Relaxed crystal structures

LaTaOF6 (P21), relaxed in r2SCAN:
{"group": "P2_1", "cell": {"a": 6.52, "b": 5.636, "c": 8.278, "beta": 101.77}, "sites": [["La", "2a", 0.1661, 0.25, 0.18], ["Ta", "2a", 0.7, 0.7358, 0.3018], ["O", "2a", 0.7426, 0.7458, 0.5198], ["F", "2a", 0.6585, 0.7208, 0.0461], ["F", "2a", 0.9229, 0.9553, 0.2803], ["F", "2a", 0.8865, 0.4692, 0.2897], ["F", "2a", 0.4841, 0.9793, 0.2575], ["F", "2a", 0.4736, 0.5056, 0.2688], ["F", "2a", 0.9134, 0.1144, 0.9556]]}

CaLaTaO4F2 (P-1), relaxed in r2SCAN:
{"group": "P-1", "cell": {"a": 8.377, "b": 5.649, "c": 5.461, "alpha": 90.12, "beta": 105.18, "gamma": 88.62}, "sites": [["La", "2i", 0.6896, 0.2402, 0.0699], ["Ca", "2i", 0.6887, 0.7598, 0.5679], ["Ta", "2i", 0.001, 0.315, 0.7512], ["O", "2i", 0.8593, 0.4341, 0.4228], ["O", "2i", 0.8541, 0.5613, 0.9227], ["O", "2i", 0.8463, 0.0969, 0.7933], ["O", "2i", 0.8349, 0.8973, 0.2934], ["F", "2i", 0.495, 0.0245, 0.2544], ["F", "2i", 0.5077, 0.5223, 0.2579]]}

CaLaTaO4F2 (P-1), relaxed in HSEsol:
{"group": "P-1", "cell": {"a": 8.314, "b": 5.597, "c": 5.412, "alpha": 90.12, "beta": 105.06, "gamma": 88.59}, "sites": [["La", "2i", 0.689, 0.2403, 0.0683], ["Ca", "2i", 0.6895, 0.7612, 0.5672], ["Ta", "2i", 0.001, 0.3161, 0.751], ["O", "2i", 0.8599, 0.4346, 0.4207], ["O", "2i", 0.8543, 0.5597, 0.9214], ["O", "2i", 0.8455, 0.097, 0.7914], ["O", "2i", 0.834, 0.8978, 0.2907], ["F", "2i", 0.4947, 0.0252, 0.2533], ["F", "2i", 0.5091, 0.5233, 0.2571]]}

SrLaTaO4F2 (P-1), relaxed in r2SCAN:
{"group": "P-1", "cell": {"a": 8.524, "b": 5.753, "c": 5.561, "alpha": 89.78, "beta": 104.96, "gamma": 89.27}, "sites": [["La", "2i", 0.6942, 0.2401, 0.0718], ["Sr", "2i", 0.6856, 0.7575, 0.57], ["Ta", "2i", 0.0005, 0.3198, 0.7515], ["O", "2i", 0.8629, 0.4305, 0.4217], ["O", "2i", 0.8572, 0.5536, 0.9332], ["O", "2i", 0.843, 0.1098, 0.7923], ["O", "2i", 0.843, 0.8968, 0.2815], ["F", "2i", 0.4994, 0.0137, 0.2431], ["F", "2i", 0.5019, 0.5105, 0.2449]]}

CaLaTaO4F2 (C2/c), relaxed in r2SCAN:
{"group": "C2/c", "cell": {"a": 5.683, "b": 17.644, "c": 5.229, "beta": 96.6}, "sites": [["Ta", "4e", 0, 0.064, 0.25], ["La", "4e", 0.5, 0.0823, 0.75], ["Ca", "4e", 0, 0.223, 0.75], ["O", "8f", 0.2273, 0.022, 0.036], ["O", "8f", 0.156, 0.1336, 0.4748], ["F", "8f", 0.3568, 0.1874, -0.0329]]}

LiLa3Ta2O8F4 (I41/a), relaxed in r2SCAN:
{"group": "I4_1/a", "origin": 1, "cell": {"a": 5.387, "c": 34.971}, "sites": [["Li", "4a", 0, 0, 0], ["La", "4b", 0, 0, 0.5], ["La", "8e", 0, 0, 0.167], ["Ta", "8e", 0, 0, 0.335], ["F", "16f", 0.1586, 0.2678, 0.0279], ["O", "16f", 0.1685, 0.2471, 0.3625], ["O", "16f", 0.2414, 0.8469, 0.3054]]}

LiLa3Ta2O8F4 (C2/c), relaxed in r2SCAN:
{"group": "I2/a", "cell": {"a": 5.147, "b": 11.549, "c": 16.781, "beta": 94.56}, "sites": [["Li", "4e", 0.25, 0.116, 0], ["Ta", "8f", 0.2497, 0.0975, 0.3321], ["La", "4e", 0.25, 0.6295, 0], ["La", "8f", 0.238, 0.6313, 0.3345], ["F", "8f", 0.1253, 0.0486, 0.0973], ["F", "8f", 0.5271, 0.2013, 0.047], ["O", "8f", 0.0407, 0.0341, 0.4116], ["O", "8f", 0.4815, 0.0305, 0.2581], ["O", "8f", 0.4818, 0.2011, 0.384], ["O", "8f", 0.0134, 0.204, 0.2843]]}

LiLa2YTa2O8F4 (C2/c), relaxed in r2SCAN:
{"group": "I2/a", "cell": {"a": 5.095, "b": 11.433, "c": 16.373, "beta": 94.77}, "sites": [["Li", "4e", 0.25, 0.1318, 0], ["Ta", "8f", 0.2495, 0.0962, 0.3356], ["Y", "4e", 0.25, 0.6242, 0], ["La", "8f", 0.2353, 0.6328, 0.3368], ["F", "8f", 0.1475, 0.0534, 0.0971], ["F", "8f", 0.5334, 0.215, 0.0451], ["O", "8f", 0.0313, 0.0347, 0.417], ["O", "8f", 0.4889, 0.0308, 0.2604], ["O", "8f", 0.4897, 0.1978, 0.3899], ["O", "8f", 0.017, 0.2053, 0.285]]}

La2YTa3O12 (C2/c), relaxed in r2SCAN:
{"group": "I2/a", "cell": {"a": 5.126, "b": 11.314, "c": 16.606, "beta": 95.5}, "sites": [["Ta", "4e", 0.25, 0.1069, 0], ["Ta", "8f", 0.2491, 0.0959, 0.3382], ["Y", "4e", 0.25, 0.6295, 0], ["La", "8f", 0.2412, 0.6335, 0.3335], ["O", "8f", 0.0577, 0.0327, 0.0795], ["O", "8f", 0.4984, 0.2105, 0.048], ["O", "8f", 0.0262, 0.0332, 0.4169], ["O", "8f", 0.4778, 0.0313, 0.262], ["O", "8f", 0.4925, 0.201, 0.3896], ["O", "8f", 0.0213, 0.2057, 0.2858]]}

LiLa2YTa2O8F4 (P2/c), relaxed in r2SCAN:
{"group": "P2/c", "cell": {"a": 15.547, "b": 5.645, "c": 5.426, "beta": 94.53}, "sites": [["Li", "2e", 0, 0.2622, 0.25], ["La", "4g", 0.1663, 0.2429, 0.7832], ["Ta", "4g", 0.339, 0.3138, 0.2618], ["Y", "2f", 0.5, 0.2235, 0.75], ["F", "4g", 0.0848, 0.4304, 0.0872], ["F", "4g", 0.0829, 0.0756, 0.4381], ["O", "4g", 0.2637, 0.4362, 0.515], ["O", "4g", 0.2563, 0.0975, 0.1369], ["O", "4g", 0.4124, 0.4266, 1.0008], ["O", "4g", 0.4199, 0.0979, 0.4046]]}

LiLa2YTa2O8F4 (P-1), relaxed in r2SCAN:
{"group": "P-1", "cell": {"a": 5.088, "b": 6.709, "c": 16.432, "alpha": 68.04, "beta": 94.61, "gamma": 70.08}, "sites": [["Li", "2i", 0.1198, 0.2445, 0.9588], ["Ta", "2i", 0.173, 0.1764, 0.309], ["Ta", "2i", 0.1388, 0.2116, 0.6266], ["La", "2i", 0.6503, 0.2426, 0.1245], ["Y", "2i", 0.6245, 0.2613, 0.4578], ["La", "2i", 0.5913, 0.2811, 0.7857], ["F", "2i", 0.0951, 0.0904, 0.0819], ["F", "2i", 0.301, 0.1182, 0.8825], ["F", "2i", 0.3224, 0.402, 0.9813], ["F", "2i", 0.7537, 0.4238, 0.8843], ["O", "2i", 0.0049, 0.0546, 0.4085], ["O", "2i", 0.4688, 0.0447, 0.2536], ["O", "2i", 0.3127, 0.3898, 0.323], ["O", "2i", 0.8431, 0.3896, 0.2183], ["O", "2i", -0.0292, 0.0798, 0.7247], ["O", "2i", 0.429, 0.0774, 0.5701], ["O", "2i", 0.2641, 0.4287, 0.6424], ["O", "2i", 0.7882, 0.4173, 0.5435]]}
